Crystal record: Fe4ZrSi3 (P4/mmm)

This crystal was derived from Fe4TiSi3 (P4/mmm; itself a constructed crystal) by replacing Ti by Zr.

r2SCAN: meta-GGA DFT (our DFT code), gave the structure
PBEsol: plane-wave DFT (our DFT code), relaxed for itself
RPA@r2SCAN: random-phase approximation (VASP), at the r2SCAN geometry

Computing times, on virtual CPUs of a shared AMD EPYC server
Method | k-points | One run
r2SCAN (our DFT code) | 9×9×7 | 37 s on 1 CPU
r2SCAN (GPAW) | 9×9×7 | not given
PBEsol (our DFT code) | 9×9×7 | 22 s on 1 CPU
r2SCAN-L (VASP) | 9×9×7 | not given
HSE06 (our DFT code) | 7×7×6 | 33 s on 4 CPUs
HISS (our DFT code) | 7×7×6 | 40 s on 4 CPUs
RPA@r2SCAN (VASP) | n/a | not given
PBEsol+DMFT (w2dynamics) | 12×12×8 | not given
One run is the wall time to compute the 8-atom cell from scratch, at fixed geometry with those k-points, plus any analysis of its bands, orbitals and charges, which differs between methods. The RPA's time for a cell covers about twenty starts of its program, on the primitive cell and several k-meshes, which count as one run. DMFT's k-points and times are for primitive cells, which can have fewer atoms, and one run covers its bands and all the iterations of its loop.

The properties listed below are for a state with no moment on Fe. The RPA's numerical error is about 5 meV per atom in a crystal with a clear gap and 15 in one without, or at times three times that, so it doesn't resolve smaller differences. Its formation energies count from magnetic elements whose own energies can be 0.1 to 0.2 eV per atom off. The density of states is a broadened average over interpolated bands, and can be 20% or more from the value at the Fermi level itself.

data_Fe4ZrSi3
_symmetry_space_group_name_H-M 'P4/mmm'
_symmetry_Int_Tables_number 123
_cell_length_a 4.001
_cell_length_b 4.001
_cell_length_c 5.747
_cell_angle_alpha 90
_cell_angle_beta 90
_cell_angle_gamma 90
loop_
_atom_site_label
_atom_site_fract_x
_atom_site_fract_y
_atom_site_fract_z
Si1 0 0 0.5
Si2 0.5 0.5 0
Si3 0.5 0.5 0.5
Zr1 0 0 0
Fe1 0 0.5 0.2707

Property | r2SCAN | PBEsol | RPA@r2SCAN
Formation energy (eV/atom) | −0.254 | −0.596 | −0.345
Volume per atom (Å³) | 11.50 | 11.44 | n/a
Bulk modulus (GPa) | n/a | 237 | n/a
Density of states at E_F (states/eV per atom) | 0.29 | 0.36 | n/a
Shear modulus (GPa) | n/a | 122 | n/a

It has no band gap in r2SCAN, and the states at the Fermi level are mainly Fe d. The machine-learned potential SevenNet-0 disagrees on the shear modulus, giving 70 GPa. The hybrid HSE06 in our DFT code disagrees on the formation energy, giving −0.001 eV/atom. Dynamical mean-field theory (PBEsol+DMFT in w2dynamics; U = 6.6 eV and J = 0.82 eV on Fe d) describes the paramagnet at 600 K. Such results depend on U and J. The paramagnet is a Fermi liquid. It has a mass enhancement of 1.4 and no large unscreened d moment.

At 0 K, r2SCAN finds no imaginary vibration at the zone centre.